Relaxed surfaces of PdGe (Pnma)

Miller indices refer to the conventional cell with roughly a = 5.8 Å, b = 3.5 Å, c = 6.3 Å. A slab's termination, or an adsorbate's site, needn't be the most stable one. Unless it was free, the lattice is the bulk crystal's, which may come from another functional.

A (011) slab with C added as an adsorbate (1 C, 12 Ge and 12 Pd atoms), relaxed in r2SCAN with the first 14 atoms held:
25
Lattice="5.7877 0 0 0 7.2217 0 0 0 22.4795" pbc="T T F"
Ge 3.911 0.74 6.015
Ge 4.771 4.351 6.015
Pd 5.759 2.173 6.909
Pd 2.923 5.784 6.909
Pd 2.965 2.908 7.115
Pd 5.716 6.519 7.115
Ge 1.828 0.751 7.794
Ge 1.066 4.362 7.794
Ge 4.674 2.753 9.046
Ge 4.008 6.364 9.046
Pd 0.028 0.634 9.853
Pd 2.866 4.245 9.853
Pd 2.921 1.235 10.126
Pd 5.76 4.846 10.126
Ge 1.836 6.323 10.924
Ge 1.102 2.743 10.977
Ge 4.695 1.046 12.177
Ge 3.96 4.627 12.209
Pd 0.042 6.145 12.704
Pd 2.853 2.5 12.811
Pd 2.9 6.735 13.104
Pd 0.012 3.186 13.172
Ge 1.168 1.24 14.183
C 1.134 6.629 14.456
Ge 1.642 4.828 14.632

A (011) slab with C added as an adsorbate (1 C, 12 Ge and 12 Pd atoms), relaxed in r2SCAN with the first 14 atoms held:
25
Lattice="5.7877 0 0 0 7.2217 0 0 0 22.4795" pbc="T T F"
Ge 3.911 0.74 6.015
Ge 4.771 4.351 6.015
Pd 5.759 2.173 6.909
Pd 2.923 5.784 6.909
Pd 2.965 2.908 7.115
Pd 5.716 6.519 7.115
Ge 1.828 0.751 7.794
Ge 1.066 4.362 7.794
Ge 4.674 2.753 9.046
Ge 4.008 6.364 9.046
Pd 0.028 0.634 9.853
Pd 2.866 4.245 9.853
Pd 2.921 1.235 10.126
Pd 5.76 4.846 10.126
Ge 1.116 2.742 10.917
Ge 1.777 6.323 10.954
Ge 4.626 1.028 12.123
Ge 3.979 4.67 12.239
Pd 2.819 2.542 12.875
Pd 0.076 6.143 12.959
Pd 0.031 3.182 13.12
Pd 2.876 6.806 13.13
C 0.159 1.04 13.56
Ge 1.849 4.655 13.977
Ge 1.624 1.167 14.715

A (011) slab (12 Ge and 12 Pd atoms), relaxed in r2SCAN with the first 14 atoms held:
24
Lattice="5.7877 0 0 0 7.2217 0 0 0 22.4795" pbc="T T F"
Ge 3.911 0.74 6.015
Ge 4.771 4.351 6.015
Pd 5.759 2.173 6.909
Pd 2.923 5.784 6.909
Pd 2.965 2.908 7.115
Pd 5.716 6.519 7.115
Ge 1.828 0.751 7.794
Ge 1.066 4.362 7.794
Ge 4.674 2.753 9.046
Ge 4.008 6.364 9.046
Pd 0.028 0.634 9.853
Pd 2.866 4.245 9.853
Pd 2.921 1.235 10.126
Pd 5.76 4.846 10.126
Ge 1.113 2.729 10.937
Ge 1.779 6.338 10.936
Ge 4.718 1.107 12.192
Ge 3.957 4.717 12.192
Pd 2.818 2.561 12.871
Pd 0.07 6.171 12.87
Pd 0.026 3.295 13.074
Pd 2.862 6.904 13.074
Ge 1.008 1.114 13.965
Ge 1.877 4.726 13.971

A (011) slab with CH3 added as an adsorbate (1 C, 12 Ge, 3 H and 12 Pd atoms), relaxed in r2SCAN with the first 14 atoms held:
28
Lattice="5.7877 0 0 0 7.2217 0 0 0 22.4795" pbc="T T F"
Ge 3.911 0.74 6.015
Ge 4.771 4.351 6.015
Pd 5.759 2.173 6.909
Pd 2.923 5.784 6.909
Pd 2.965 2.908 7.115
Pd 5.716 6.519 7.115
Ge 1.828 0.751 7.794
Ge 1.066 4.362 7.794
Ge 4.674 2.753 9.046
Ge 4.008 6.364 9.046
Pd 0.028 0.634 9.853
Pd 2.866 4.245 9.853
Pd 2.921 1.235 10.126
Pd 5.76 4.846 10.126
Ge 1.12 2.736 10.917
Ge 1.783 6.332 10.929
Ge 4.701 1.124 12.219
Ge 3.922 4.728 12.205
Pd 0.051 6.186 12.838
Pd 2.796 2.583 12.897
Pd 0.022 3.315 13.037
Pd 2.858 6.902 13.074
Ge 1.016 1.113 13.947
Ge 1.848 4.751 13.981
C 0.538 1.145 15.859
H 5.247 1.251 15.964
H 0.86 0.21 16.318
H 1.038 1.986 16.338
